Relaxed structures: amorphous SiO2/HfO2 with an oxide layer of 75% Dy and 25% Ga

Each slab has the added oxide between SiO2 below and HfO2 above. Learned potentials melted, quenched and relaxed it. DFT then relaxed only its middle, for up to 12 steps.

A slab (Dy6Ga2Hf24O108Si24), relaxed in r2SCAN:
164
Lattice="10.5 0 0 0 10.5 0 0 0 29" pbc="T T F"
O 4.816 9.271 5.22
O 5.303 1.534 5.346
O 2.946 6.941 5.443
O 7.318 10.379 5.431
O 1.127 8.597 5.534
O 5.71 4.229 5.647
Si 5.718 0.02 5.794
O 1.994 0.681 5.863
O 5.503 6.865 5.928
Si 4.252 7.87 5.936
O 0.053 6.23 6.01
O 7.854 5.862 6.146
Si 1.434 7.113 6.129
O 9.991 10.393 6.137
Si 5.011 2.874 6.228
O 3.381 3.003 6.194
O 0.699 2.908 6.304
Si 8.499 0.38 6.443
O 8.59 2.023 6.421
Si 6.28 5.552 6.434
Si 1.025 9.971 6.362
Si 2.096 2.129 6.619
Si 9.253 5.872 6.978
Si 9.8 2.844 7.151
O 5.594 0.103 7.417
O 3.852 8.416 7.403
O 9.397 4.352 7.517
O 1.685 7.072 7.748
O 5.571 2.79 7.773
O 1.512 9.627 7.893
O 8.112 10.235 7.886
O 6.005 5.307 8.036
O 2.183 1.842 8.224
O 9.069 6.907 8.242
Si 2.499 8.381 8.284
O 10.091 1.973 8.487
Si 6.66 10.375 8.599
Si 5.738 3.947 8.912
Si 1 2.312 9.241
O 6.416 8.969 9.39
O 1.146 3.924 9.486
O 4.307 4.287 9.616
O 6.892 1.017 9.696
Si 9.345 6.618 9.822
O 2.754 8.358 9.891
O 6.678 3.505 10.106
O 0.419 6.412 10.208
O 8.654 5.227 10.318
O 0.826 1.6 10.619
O 8.68 7.902 10.571
Si 1.061 4.995 10.701
Si 7.013 8.244 10.707
Si 7.178 2.127 10.801
Si 3.776 4.118 11.125
O 8.668 2.637 11.242
O 6.342 6.921 11.245
O 2.536 5.159 11.342
Si 3.049 8.934 11.398
O 3.442 2.574 11.509
Si 8.96 4.216 11.559
O 2.405 10.393 11.582
O 4.593 9.057 11.734
Si 1.056 0.7 11.903
O 0.061 4.4 11.858
O 7.281 9.365 11.898
O 6.386 1.665 12.13
O 10.322 10.167 12.088
O 4.944 4.342 12.278
Ga 4.829 2.447 12.704
O 2.341 8.099 12.676
O 8.197 4.678 12.918
Hf 8.998 9.038 12.889
O 1.197 1.598 13.203
Dy 6.192 5.991 13.178
O 9.414 7.185 13.38
Dy 5.654 9.811 13.372
O 4.88 1.429 14.21
Si 2.333 8.564 14.231
O 6.168 7.922 14.294
Hf 9.382 5.585 14.495
O 8.128 9.817 14.503
O 3.518 9.635 14.598
Ga 0.781 2.513 14.654
O 0.924 9.372 14.703
O 0.428 4.303 14.78
O 4.73 5.213 14.796
O 7.486 5.648 15.188
O 2.228 7.245 15.194
O 2.45 2.579 15.423
O 10.238 1.208 15.589
Dy 2.708 4.832 15.569
Hf 3.631 0.945 15.706
Si 0.55 10.358 15.98
Dy 7.904 0.878 16.11
O 9.76 6.825 16.07
Dy 7.416 7.864 16.058
Hf 5.967 4.782 16.279
O 7.176 3.008 16.416
O 1.958 0.087 16.79
O 4.164 3.799 16.894
Hf 0.95 7.546 16.859
O 10.184 9.39 16.933
O 5.03 0.574 16.966
O 5.921 6.64 17.27
O 7.207 9.647 17.318
O 1.932 5.801 17.409
O 9.239 4.424 17.882
O 8.55 1.305 18.124
O 6.114 4.424 18.304
Hf 7.827 3.117 18.353
O 2.45 8.248 18.377
O 3.026 1.783 18.675
Hf 4.316 3.239 18.742
Hf 5.979 0.133 18.823
O 0.155 7.345 18.771
O 5.981 2.111 19.032
O 7.967 7.213 18.964
Dy 9.246 9.376 18.992
Hf 2.45 10.352 18.961
Hf 6.29 6.17 19.249
Hf 9.484 5.769 19.285
Hf 2.225 6.385 19.337
O 3.984 5.158 19.635
O 4.293 9.92 19.705
O 0.701 10.084 19.772
O 7.725 4.787 19.916
O 0.8 5.049 19.86
O 7.447 9.919 19.915
O 2.417 0.906 21.466
O 5.913 0.902 21.467
O 9.418 0.901 21.472
O 2.42 6.155 21.474
O 5.915 6.152 21.477
O 9.415 6.151 21.476
O 2.412 3.629 21.668
O 5.913 3.628 21.668
O 9.418 3.625 21.667
O 2.413 8.88 21.671
O 5.916 8.874 21.666
O 9.415 8.876 21.663
Hf 0.665 4.74 21.961
Hf 4.164 4.742 21.961
Hf 7.667 4.741 21.959
Hf 0.664 9.992 21.953
Hf 4.166 9.989 21.954
Hf 7.664 9.991 21.953
Hf 2.414 2.153 23.053
Hf 5.913 2.154 23.051
Hf 9.415 2.155 23.054
Hf 2.414 7.405 23.058
Hf 5.916 7.403 23.058
Hf 9.415 7.408 23.055
O 0.672 0.859 23.426
O 4.166 0.859 23.425
O 7.658 0.863 23.423
O 0.671 6.112 23.43
O 4.165 6.109 23.436
O 7.667 6.111 23.432
O 0.663 3.299 23.486
O 4.161 3.3 23.482
O 7.666 3.302 23.479
O 4.166 8.549 23.479
O 0.66 8.553 23.48
O 7.666 8.553 23.479

A slab (Dy6Ga2Hf24O108Si24), relaxed in r2SCAN:
164
Lattice="10.5 0 0 0 10.5 0 0 0 29" pbc="T T F"
O 3.835 1.949 5.241
O 5.42 7.312 5.24
O 4.566 9.791 5.323
O 7.179 9.641 5.402
O 4.214 4.76 5.488
O 2.009 0.063 5.675
O 0.617 8.298 5.732
O 9.753 10.49 5.733
O 2.869 7.014 5.779
Si 5.799 8.831 5.806
Si 3.579 0.453 5.884
O 0.619 5.64 5.867
Si 4.319 6.324 5.984
O 7.817 1.751 6.091
Si 3.627 3.347 6.087
Si 8.202 0.136 6.213
Si 0.658 9.84 6.229
O 2.006 3.444 6.265
Si 1.352 7.005 6.328
O 9.778 3.491 6.375
Si 0.667 4.243 6.697
Si 8.435 2.931 7.075
O 5.976 8.555 7.399
O 3.978 0.544 7.462
O 4.425 3.103 7.483
O 7.401 4.099 7.598
O 4.625 6.351 7.586
O 0.725 9.852 7.838
O 8.092 10.269 7.808
O 1.272 7.04 7.961
Si 4.677 1.736 8.321
O 0.771 4.534 8.296
O 8.822 2.155 8.442
Si 5.634 7.336 8.412
O 6.238 1.427 8.645
Si 7.788 0.97 8.856
O 6.863 6.361 8.862
Si 7.19 4.768 9.076
Si 0.88 5.985 9.053
O 1.474 1.322 9.239
Si 1.381 10.186 9.255
O 2.846 9.48 9.55
O 3.882 1.942 9.731
O 10.06 6.636 9.708
O 4.976 7.872 9.806
O 6.108 3.925 9.975
O 8.508 4.702 9.987
O 2.003 5.873 10.206
O 8.123 0.453 10.325
Si 2.407 1.988 10.397
Si 4.034 9.015 10.553
O 0.481 9.792 10.556
Si 9.285 5.814 10.875
O 1.994 3.425 10.954
O 5.034 10.238 10.975
Si 1.569 4.9 11.448
Si 6.354 3.381 11.539
O 2.11 1.006 11.688
O 7.842 2.685 11.666
O 10.469 5.028 11.703
O 8.297 6.743 11.705
Si 8.329 1.151 11.773
Si 0.748 0.105 11.95
O 3.567 8.292 11.916
O 5.325 2.162 11.953
Si 5.515 0.592 12.273
O 9.854 0.941 12.278
Dy 4.879 6.409 12.36
O 6.099 4.634 12.466
O 7.137 0.389 12.659
O 2.428 5.408 12.692
O 1.138 9.661 13.183
Ga 8.127 7.33 13.427
O 4.889 0.003 13.635
O 6.25 7.47 13.745
O 8.657 9.003 13.961
Dy 3.24 9.032 14.071
O 4.053 6.325 14.312
O 8.612 3.312 14.396
O 9.002 6.037 14.363
Ga 2.236 5.871 14.494
Dy 6.731 9.708 14.828
Si 8.331 4.781 15.041
O 1.643 7.578 15.039
Dy 0.043 9.352 14.989
O 1.934 4.45 15.543
O 0.139 1.018 15.613
O 6.823 5.011 15.668
Hf 5.417 6.695 15.739
O 2.387 10.221 15.712
O 4.458 8.433 15.858
O 7.743 0.931 15.972
Hf 9.294 2.336 16.005
O 7.316 8.037 16.146
O 9.073 4.449 16.511
O 3.938 5.814 17.024
Hf 1.768 0.955 17.101
Dy 2.309 8.172 17.18
O 0.334 9.466 17.28
O 0.611 2.867 17.44
Hf 2.249 4.491 17.453
O 5.897 9.907 17.548
O 6.019 2.913 17.612
O 1.132 6.19 17.694
O 3.178 2.447 17.781
Hf 7.316 4.514 17.762
O 6.333 6.36 17.794
Hf 6.99 1.029 17.873
O 8.534 2.414 18.021
Hf 7.256 8.321 18.086
O 2.57 10.204 18.368
O 9.045 7.71 18.709
O 8.26 10.152 18.68
O 3.529 7.748 18.941
O 8.868 4.755 19.114
Hf 4.722 6.237 19.108
Hf 10.162 9.588 19.13
Hf 4.673 2.964 19.153
Hf 10.108 2.959 19.196
O 3.529 4.605 19.241
Hf 10.33 6.259 19.194
Dy 4.449 9.709 19.203
O 0.356 1.04 19.502
O 5.762 1.167 19.619
O 6.067 4.483 19.616
O 0.869 4.452 19.693
O 0.822 8.027 19.749
O 6.02 8.018 19.717
O 4.819 2.79 21.335
O 10.073 2.774 21.336
O 4.822 6.28 21.335
O 10.077 6.277 21.338
O 4.82 9.778 21.328
O 10.07 9.783 21.331
O 2.097 2.784 21.535
O 7.347 2.784 21.53
O 2.1 6.281 21.531
O 7.352 6.278 21.524
O 2.097 9.783 21.523
O 7.344 9.779 21.534
Hf 0.982 1.032 21.817
Hf 6.234 1.032 21.817
Hf 0.984 4.532 21.822
Hf 6.231 4.532 21.82
Hf 0.984 8.033 21.815
Hf 6.233 8.027 21.816
Hf 3.568 2.784 22.921
Hf 8.818 2.779 22.919
Hf 3.569 6.283 22.92
Hf 8.817 6.278 22.918
Hf 3.568 9.782 22.911
Hf 8.82 9.779 22.916
O 2.421 1.03 23.342
O 4.86 1.034 23.283
O 7.671 1.033 23.344
O 10.111 1.027 23.29
O 4.862 4.535 23.295
O 7.67 4.532 23.346
O 10.111 4.528 23.292
O 2.421 8.036 23.342
O 4.862 8.033 23.288
O 7.671 8.025 23.344
O 10.111 8.034 23.285
O 2.42 4.535 23.352

A slab (Dy6Ga2Hf24O108Si24), relaxed in r2SCAN:
164
Lattice="10.5 0 0 0 10.5 0 0 0 29" pbc="T T F"
O 3.696 0.195 5.234
O 1.957 2.213 5.272
O 0.95 10.071 5.321
O 6.264 9.827 5.434
O 7.103 7.134 5.607
O 8.821 9.131 5.617
Si 2.177 0.62 5.694
O 6.562 4.452 5.702
O 9.173 5.46 5.698
O 1.336 4.87 5.788
O 0.394 7.495 5.949
O 3.919 3.954 6.046
Si 5.102 0.3 6.09
Si 2.313 3.588 6.138
Si 7.601 5.665 6.144
Si 7.304 8.705 6.062
Si 10.387 9.056 6.105
O 5.554 1.892 6.21
Si 0.138 5.901 6.299
Si 5.445 3.518 6.504
O 2.238 0.575 7.302
O 10.259 9.547 7.647
O 4.855 10.169 7.575
O 2.057 3.175 7.685
O 6.982 8.707 7.676
O 7.612 5.646 7.767
O 0.058 5.784 7.913
O 5.776 3.847 8.094
Si 1.889 1.726 8.37
Si 5.565 8.991 8.44
O 4.657 7.613 8.48
O 0.335 1.472 8.766
Si 6.919 4.729 8.898
Si 10.296 10.442 8.976
O 2.15 6.939 9.067
Si 0.852 5.989 9.305
O 3.797 5.023 9.416
Si 3.715 6.69 9.498
O 2.838 2.191 9.631
O 6.313 6.008 9.743
O 8.882 10.494 9.749
O 1.316 4.516 9.809
O 5.98 9.448 9.906
O 7.405 3.664 10.01
Si 2.782 3.864 9.981
O 0.992 9.971 10.079
O 10.385 6.561 10.468
O 3.894 7.132 11.071
Si 8.681 0.494 11.284
Si 6.661 6.082 11.316
O 5.521 2.115 11.352
O 8.229 2.028 11.514
Si 6.79 3.129 11.505
O 8.204 5.681 11.478
Si 6.201 9.175 11.482
O 3.01 3.631 11.567
Si 1.105 10.278 11.702
Si 9.752 5.879 11.781
O 6.444 7.6 11.842
O 10.204 0.698 11.943
O 5.9 4.729 11.864
O 7.565 9.992 11.948
Ga 3.858 2.046 12.057
O 4.855 9.73 12.148
O 2.687 0.38 12.244
O 10.354 4.43 12.204
O 1.767 6.49 12.575
Si 3.319 6.906 12.602
O 0.829 9.005 12.58
O 7.215 3.264 13.149
O 9.557 6.76 13.177
Hf 9.315 2.859 13.302
Dy 1.925 4.363 13.437
O 4.008 5.739 13.485
Si 3.805 9.896 13.478
O 3.334 8.301 13.571
O 3.85 2.709 13.837
O 0.687 2.538 13.871
Dy 5.616 4.417 14.121
Si 8.578 6.019 14.341
O 7.014 6.066 14.279
Dy 0.875 7.816 14.277
O 5.077 0.046 14.502
O 2.526 0.053 14.633
O 8.86 1.335 14.591
O 9.174 4.514 14.621
O 1.339 5.741 15.046
Dy 7.073 0.566 15.466
Dy 0.491 1.034 15.488
Hf 3.825 1.431 15.478
O 9.277 6.772 15.595
O 10.358 9.296 15.795
O 5.758 2.533 15.945
O 2.28 2.381 16.236
Hf 0.038 5.125 16.349
O 7.294 9.104 16.448
O 10.168 3.082 16.533
Hf 9.259 8.226 17.088
O 4.291 0.992 17.481
O 4.618 6.989 17.529
Ga 6.149 8.011 17.532
O 7.592 1.27 17.648
O 0.192 6.895 17.647
O 1.729 4.797 17.705
O 0.508 1.198 17.811
O 7.621 6.952 17.827
Hf 5.709 2.482 18.036
O 9.291 4.819 18.119
Hf 2.023 2.788 18.169
Hf 9.254 2.768 18.25
O 4.138 3.77 18.47
O 7.204 3.686 18.683
O 9.292 9.439 18.788
O 2.051 9.31 18.942
O 6.018 9.261 18.929
Hf 4.039 5.771 18.969
Hf 7.563 0.023 19.313
O 0.434 3.451 19.305
Hf 0.549 5.584 19.277
Hf 7.685 5.598 19.272
Dy 3.966 10.231 19.268
Hf 0.6 10.447 19.358
O 5.876 1.312 19.744
O 9.192 1.347 19.837
O 2.312 1.384 19.754
O 5.804 6.278 19.812
O 2.354 6.436 19.807
O 9.34 6.548 19.936
O 0.569 0.09 21.468
O 4.066 0.09 21.467
O 7.571 0.09 21.467
O 0.571 5.339 21.466
O 4.074 5.341 21.467
O 7.575 5.34 21.464
O 0.574 2.618 21.666
O 4.075 2.617 21.667
O 7.576 2.619 21.664
O 0.574 7.867 21.662
O 4.074 7.869 21.662
O 7.572 7.868 21.659
Hf 2.324 6.757 21.949
Hf 5.823 6.756 21.947
Hf 9.323 6.756 21.947
Hf 2.323 1.506 21.953
Hf 5.826 1.508 21.952
Hf 9.324 1.505 21.953
Hf 0.574 4.092 23.054
Hf 4.075 4.092 23.054
Hf 7.576 4.095 23.052
Hf 0.572 9.342 23.052
Hf 4.072 9.343 23.052
Hf 7.572 9.34 23.051
O 2.321 0.137 23.426
O 5.82 0.139 23.424
O 9.322 0.139 23.428
O 2.325 5.387 23.422
O 5.826 5.388 23.421
O 9.323 5.391 23.425
O 2.323 2.946 23.481
O 5.827 2.948 23.478
O 9.325 2.949 23.478
O 2.322 8.197 23.474
O 5.823 8.196 23.475
O 9.321 8.197 23.471

A slab (Dy6Ga2Hf24O108Si24), relaxed in r2SCAN:
164
Lattice="10.5 0 0 0 10.5 0 0 0 29" pbc="T T F"
O 8.274 3.358 5.123
O 6.327 1.685 5.204
O 5.627 4.313 5.438
O 10.084 5.055 5.532
O 4.597 10.316 5.564
O 1.891 0.118 5.663
Si 6.782 3.162 5.694
O 0.167 2.249 5.837
Si 9.652 3.538 5.979
O 1.067 7.062 5.985
O 9.02 7.674 6.004
O 9.786 10.264 5.964
Si 5.993 0.391 6.132
O 7.184 9.766 6.066
O 3.271 8.268 6.204
O 3.303 5.57 6.279
Si 10.114 6.482 6.342
Si 3.222 9.884 6.284
Si 0.534 0.724 6.366
Si 8.67 9.215 6.495
Si 4.653 4.762 6.704
Si 2.508 6.942 6.696
O 6.888 3.154 7.323
O 4.352 3.371 7.54
O 9.363 3.619 7.562
O 5.704 0.952 7.656
O 5.41 5.811 7.67
O 3.261 10.345 7.836
O 9.987 6.098 7.934
O 0.81 0.624 7.996
Si 5.638 2.513 8.129
O 8.748 9.251 8.116
O 2.224 7.022 8.289
Si 9.175 4.836 8.601
O 6.569 7.898 8.614
Si 2.168 0.381 8.886
O 7.698 5.417 8.865
Si 6.348 6.304 8.869
Si 7.671 8.941 9.293
O 6.927 10.304 9.642
O 6.009 2.422 9.692
Si 2.094 7.871 9.655
O 1.736 9.464 9.679
O 2.49 1.653 9.78
O 9.887 4.719 10.06
O 1.909 4.275 10.191
O 5.602 6.089 10.299
O 3.577 7.85 10.271
Si 6.511 1.072 10.537
O 1.109 6.909 10.555
O 8.391 8.369 10.664
Si 0.742 5.287 10.8
Si 2.049 2.804 10.861
O 5.083 0.621 11.208
Si 4.561 6.983 11.166
O 7.701 1.397 11.535
O 0.816 2.417 11.809
O 3.434 2.825 11.815
O 5.356 8.107 12.012
O 3.745 6.036 12.183
Si 4.318 1.489 12.304
Si 8.67 8.112 12.25
O 0.745 5.213 12.394
O 8.691 6.516 12.545
O 7.484 4.12 12.691
O 10.08 8.681 12.818
Dy 8.855 2.354 12.976
O 3.273 0.618 13.139
O 5.406 2.23 13.223
O 7.508 8.715 13.238
Dy 4.777 4.447 13.41
Si 7.786 5.494 13.426
Dy 1.954 6.713 13.383
Si 6.072 7.982 13.447
O 10.454 0.673 13.737
O 6.347 6.344 13.66
Dy 1.663 2.264 13.9
O 1.788 8.967 14.003
Si 0.256 9.608 14.004
O 3.01 3.858 14.494
O 5.163 8.615 14.608
O 7.887 1.689 14.914
O 8.317 5.123 14.913
Hf 3.48 9.957 14.892
Ga 6.074 1.933 14.955
O 10.458 3.103 15.088
O 1.084 5.914 15.133
O 3.74 6.352 15.05
O 5.854 3.787 15.182
O 10.166 9.463 15.519
O 2.127 0.858 15.615
O 4.761 0.921 15.7
Hf 10.077 4.979 16.065
Dy 9.679 1.276 16.213
Hf 2.64 4.969 16.194
Hf 6.962 4.462 16.636
Hf 4.555 7.399 16.665
O 3.516 9.116 16.662
O 9.26 6.796 16.753
O 6.39 6.318 16.862
Ga 10.344 8.276 16.948
Hf 3.287 1.359 17.271
O 2.991 3.27 17.344
O 8.799 3.849 17.315
O 0.971 4.845 17.48
O 5.988 3.195 17.738
O 3.561 6.019 17.695
O 1.364 8.111 17.835
O 5.903 8.513 17.834
O 8.895 9.11 17.847
Hf 7.702 7.46 18.127
O 9.501 1.25 18.339
O 1.918 0.564 18.41
O 4.681 0.757 18.65
O 8.258 5.892 19.123
Dy 2.312 4.436 19.298
Hf 1.974 9.332 19.259
Hf 9.07 4.136 19.408
Hf 5.73 2.35 19.465
Hf 5.618 9.635 19.471
Hf 8.935 10.297 19.512
O 7.025 0.651 19.602
O 7.415 8.6 19.918
O 3.834 8.746 19.927
O 3.97 3.204 19.984
O 7.452 3.255 20.03
O 0.394 3.616 19.964
O 0.169 9.133 20.012
O 2.109 4.703 21.627
O 5.611 4.707 21.628
O 9.102 4.707 21.629
O 2.109 9.952 21.622
O 5.61 9.955 21.624
O 9.101 9.956 21.623
O 2.112 2.176 21.818
O 5.614 2.179 21.823
O 9.112 2.18 21.821
O 2.112 7.426 21.82
O 5.612 7.428 21.824
O 9.11 7.429 21.821
Hf 0.362 3.292 22.109
Hf 3.862 3.292 22.109
Hf 7.362 3.296 22.112
Hf 0.362 8.54 22.105
Hf 3.863 8.541 22.106
Hf 7.361 8.546 22.109
Hf 2.112 0.704 23.205
Hf 5.613 0.706 23.209
Hf 9.111 0.707 23.207
Hf 2.112 5.955 23.21
Hf 5.613 5.956 23.213
Hf 9.11 5.957 23.212
O 0.363 1.852 23.634
O 3.861 1.851 23.635
O 7.363 1.853 23.636
O 0.36 4.661 23.58
O 3.862 4.661 23.583
O 7.359 4.663 23.591
O 0.362 7.103 23.635
O 3.861 7.103 23.637
O 7.363 7.105 23.638
O 0.359 9.911 23.575
O 3.861 9.91 23.578
O 7.36 9.912 23.585

A slab (Dy6Ga2Hf24O108Si24), relaxed in r2SCAN:
164
Lattice="10.5 0 0 0 10.5 0 0 0 30" pbc="T T F"
O 10.432 10.447 5.479
O 2.629 0.649 5.579
O 0.204 5.222 5.577
O 7.85 9.579 5.602
O 2.8 4.302 5.696
O 0.784 2.546 5.757
O 5.471 4.987 5.808
O 8.093 5.905 5.768
O 9.876 7.841 5.93
O 6.049 7.687 5.961
O 5.212 10.276 5.976
Si 1.084 0.961 6.06
Si 1.238 4.073 6.158
Si 9.383 9.387 6.172
O 4.524 2.376 6.292
Si 6.55 6.152 6.275
Si 9.622 6.257 6.277
Si 4.026 0.804 6.448
Si 4.257 4.004 6.391
Si 6.425 9.243 6.359
O 1.032 0.646 7.648
O 1.184 4.244 7.77
O 9.28 9.691 7.777
O 4.113 4.438 7.949
O 6.723 6.075 7.869
O 9.85 6.064 7.896
O 3.598 0.367 7.981
O 6.734 9.429 7.962
Si 8.024 10.09 8.725
Si 2.177 0.593 8.77
O 7.815 1.216 8.816
Si 0.467 5.274 8.79
O 5.628 2.714 9.095
Si 4.725 4.011 9.382
O 2.143 2.062 9.476
Si 6.65 6.29 9.468
O 1.403 6.375 9.517
Si 6.865 2.004 9.866
O 10.395 4.231 9.882
O 5.551 5.233 9.999
O 6.183 7.739 9.975
O 2.025 10.054 10.026
O 8.373 9.63 10.199
O 8.003 5.829 10.281
O 7.7 3.219 10.514
O 3.739 3.694 10.623
Si 2.649 2.566 10.93
O 4.343 9.358 10.936
Si 1.142 7.006 10.976
O 6.266 1.099 11.062
O 10.184 1.696 11.139
O 0.1 8.121 11.117
Si 10.447 3.255 11.193
Si 7.938 4.575 11.318
Si 5.543 8.331 11.35
Si 3.022 10.146 11.357
O 3.185 1.235 11.692
Dy 9.787 10.089 11.66
O 1.498 3.375 11.797
O 9.39 4.21 12.095
O 1.92 6.308 12.106
O 6.597 9.218 12.203
O 4.983 7.15 12.25
Si 6.58 0.329 12.467
O 7.023 4.884 12.602
O 2.308 9.413 12.599
O 8.164 0.669 12.842
Ga 5.636 5.918 13.348
O 5.605 0.698 13.67
Dy 1.675 5.14 13.891
O 0.126 9.317 13.989
Si 1.747 9.471 14.146
O 4.106 5.358 14.191
Dy 8.759 4.842 14.354
Ga 8.41 1.459 14.474
O 0.258 3.581 14.492
O 10.424 6.302 14.457
O 6.792 6.306 14.722
O 2.232 0.38 14.771
O 7.564 3.022 14.861
O 2.972 3.204 14.856
O 2.093 8.227 15.164
O 9.979 1.192 15.428
Hf 1.314 2.089 15.357
Si 3.793 4.429 15.524
O 8.375 8.129 15.501
O 7.567 0.358 15.642
Hf 10.332 7.914 15.6
O 5.521 8.465 15.631
Dy 5.51 0.189 15.746
Si 6.88 7.556 15.767
O 2.592 5.354 16.215
O 5.089 4.21 16.395
O 8.375 4.907 16.463
Hf 6.918 3.393 16.799
Dy 3.607 7.4 16.803
Hf 9.016 0.381 17.15
O 10.371 9.339 17.184
O 1.694 2.207 17.28
O 6.837 7.077 17.342
O 5.728 1.709 17.431
O 10.457 6.682 17.419
O 8.381 2.295 17.703
O 7.597 9.81 17.905
Hf 8.482 5.849 18.192
O 2.202 8.292 18.168
O 4.765 8.564 18.353
O 6.835 4.577 18.514
Dy 1.415 5.082 18.523
O 3.588 5.932 18.614
O 10.141 1.046 18.84
Hf 0.183 8.261 18.942
O 9.657 4.438 18.965
Hf 6.729 8.47 18.992
Hf 1.649 1.375 19.06
O 3.543 0.497 19.22
O 8.737 7.678 19.186
Hf 5.448 1.617 19.441
O 4.37 3.251 19.52
Hf 5.087 5.077 19.503
Hf 9.078 2.616 19.601
Hf 3.324 9.055 19.663
O 1.249 3.111 19.873
O 1 6.682 19.909
O 1.268 9.921 19.944
O 6.161 10.183 20.008
O 6.368 6.717 20.122
O 7.221 2.308 20.15
O 4.58 8.607 21.322
O 10.035 1.514 21.543
O 4.799 5.183 21.532
O 4.928 1.453 21.75
O 10.193 4.844 21.672
O 2.116 8.418 21.693
O 10.146 8.415 21.653
O 2.133 1.3 21.838
O 2.193 4.956 21.752
Hf 1.293 3.164 21.98
O 7.388 4.657 22.042
Hf 1.086 6.619 21.998
Hf 6.119 10.113 21.986
Hf 1.004 10.115 22.062
Hf 6.329 6.483 22.169
O 7.364 8.509 22.213
O 7.438 1.024 22.638
Hf 6.24 2.962 23.128
Hf 3.603 8.391 23.107
Hf 8.967 4.842 23.226
Hf 3.722 5.092 23.261
Hf 9.025 8.184 23.264
Hf 3.655 1.205 23.36
Hf 9.2 1.505 23.359
O 2.879 3.169 23.43
O 10.463 3.168 23.505
O 4.951 6.921 23.543
O 10.273 6.594 23.568
O 2.459 6.709 23.596
O 4.898 9.928 23.555
O 7.833 6.534 23.686
O 2.348 10.052 23.669
O 9.871 10.079 23.712
O 5.411 4.447 24.047
O 8.05 3.114 24.068
O 5.18 1.895 24.367

A slab (Dy6Ga2Hf24O108Si24), relaxed in r2SCAN:
164
Lattice="10.5 0 0 0 10.5 0 0 0 29" pbc="T T F"
O 8.019 7.15 5.199
O 6.321 9.27 5.304
O 5.318 6.712 5.451
O 4.869 4.063 5.592
O 8.17 0.663 5.654
O 5.598 1.404 5.826
O 0.346 6.641 5.846
Si 6.573 7.713 5.777
O 3.066 2.214 6.004
Si 6.651 0.181 6.091
O 2.818 5.676 6.097
O 0.367 1.914 6.242
Si 4.449 5.534 6.191
Si 9.285 6.987 6.237
Si 4.62 2.615 6.324
O 8.524 3.012 6.423
Si 9.27 1.555 6.519
O 1.88 10.378 6.569
Si 1.857 1.486 6.801
Si 1.638 6.504 6.848
O 9.398 8.479 6.89
O 8.886 5.684 7.12
O 2.342 7.92 7.168
O 6.735 7.722 7.397
Si 8.494 4.187 7.536
O 6.513 10.289 7.689
O 9.37 0.597 7.843
O 4.791 5.529 7.787
Si 1.972 9.331 7.803
O 4.869 2.918 7.925
Si 9.541 9.507 8.146
O 7.057 4.287 8.236
O 1.124 5.967 8.314
O 2.27 1.735 8.389
Si 6.81 8.898 8.507
O 9.59 3.572 8.564
Si 5.484 4.293 8.581
O 0.569 9.319 8.639
O 3.149 9.835 8.795
O 8.343 9.014 9.109
Si 2.888 0.795 9.575
O 5.893 8.662 9.787
Si 0.835 5.832 9.908
Si 9.884 3.948 10.095
O 5.152 4.139 10.132
O 9.598 5.632 10.13
O 4.152 1.54 10.277
O 0.979 4.208 10.3
O 1.762 0.514 10.699
O 1.34 6.894 10.929
Si 4.945 2.745 11.049
O 8.998 3.183 11.174
O 6.496 2.211 11.294
Si 6.19 8.396 11.375
O 6.071 6.793 11.644
Dy 8.218 6.374 11.767
O 7.72 8.716 11.829
Si 7.659 2.975 12.142
O 5.13 9.243 12.221
Si 1.574 0.22 12.281
O 4.312 3.362 12.364
O 7.179 4.477 12.564
O 0.196 9.926 12.617
O 2.679 9.579 12.75
Dy 1.101 7.779 12.94
O 1.917 1.626 12.997
Dy 4.898 5.318 13.005
O 3.576 7.166 13.023
O 9.525 6.945 13.277
Si 3.986 8.713 13.261
O 8.107 2.051 13.425
Dy 8.37 9.933 13.675
O 7.118 8.207 14.495
Si 2.031 1.978 14.582
O 4.585 9.064 14.727
O 9.044 4.607 14.785
O 1.287 3.397 14.853
O 1.948 8.15 14.902
Ga 8 3.138 14.998
O 4.415 4.661 15.022
O 9.668 8.949 15.124
O 3.576 2.086 15.164
Hf 8.699 6.885 15.192
O 1.294 0.71 15.276
O 6.821 10.456 15.45
Si 6.049 9.017 15.483
O 6.284 2.771 15.567
Si 4.689 3.233 15.667
O 7.113 6.035 15.931
Hf 0.921 9.325 15.936
Hf 0.043 4.188 16.122
O 10.386 6.26 16.054
O 9.192 2.545 16.433
O 5.757 8.347 16.964
O 4.465 3.029 17.298
Dy 6.77 1.27 17.381
O 8.611 7.785 17.489
O 1.404 2.628 17.611
O 1.368 5.184 17.565
Dy 3.164 6.578 17.565
O 1.286 8.005 17.553
O 1.475 0.073 17.705
O 8.688 0.147 17.683
O 4.809 0.32 17.672
O 5.074 5.609 17.774
Hf 6.904 6.519 17.842
Hf 10.236 1.425 18.021
Hf 3.159 1.461 18.038
O 8.69 5.205 17.983
Hf 10.239 6.643 18.139
O 6.788 2.986 18.825
O 3.418 8.206 18.983
Hf 5.027 4.129 19.139
Hf 5.121 9.354 19.099
O 9.936 2.991 19.197
Hf 8.461 9.253 19.163
Hf 1.508 4.029 19.253
O 6.741 8.091 19.298
Hf 1.559 9.227 19.251
Ga 8.294 3.996 19.372
O 6.78 0.124 19.547
O 3.283 2.826 19.473
O 3.163 5.374 19.538
O 10.224 8.196 19.504
O 3.192 0.159 19.654
O 10.345 0.225 19.668
O 6.736 5.362 19.684
O 0.078 5.498 19.747
O 1.523 4.25 21.302
O 5.019 4.252 21.304
O 8.528 4.254 21.304
O 1.518 9.501 21.297
O 5.028 9.502 21.298
O 8.523 9.504 21.297
O 1.527 1.53 21.485
O 5.021 1.53 21.49
O 8.524 1.53 21.49
O 1.524 6.776 21.495
O 5.023 6.778 21.492
O 8.521 6.779 21.493
Hf 3.273 0.412 21.776
Hf 6.773 0.413 21.778
Hf 10.275 0.41 21.777
Hf 3.273 5.659 21.787
Hf 6.772 5.662 21.784
Hf 10.273 5.66 21.787
Hf 1.526 2.994 22.883
Hf 5.022 2.995 22.885
Hf 8.526 2.995 22.883
Hf 1.523 8.245 22.881
Hf 5.024 8.247 22.881
Hf 8.523 8.25 22.882
O 3.271 9.536 23.244
O 3.273 1.842 23.31
O 6.773 1.848 23.306
O 10.277 1.845 23.303
O 3.269 4.286 23.261
O 6.773 4.288 23.255
O 10.278 4.288 23.261
O 3.275 7.096 23.313
O 6.772 7.099 23.31
O 10.271 7.098 23.31
O 6.775 9.542 23.253
O 10.272 9.54 23.252
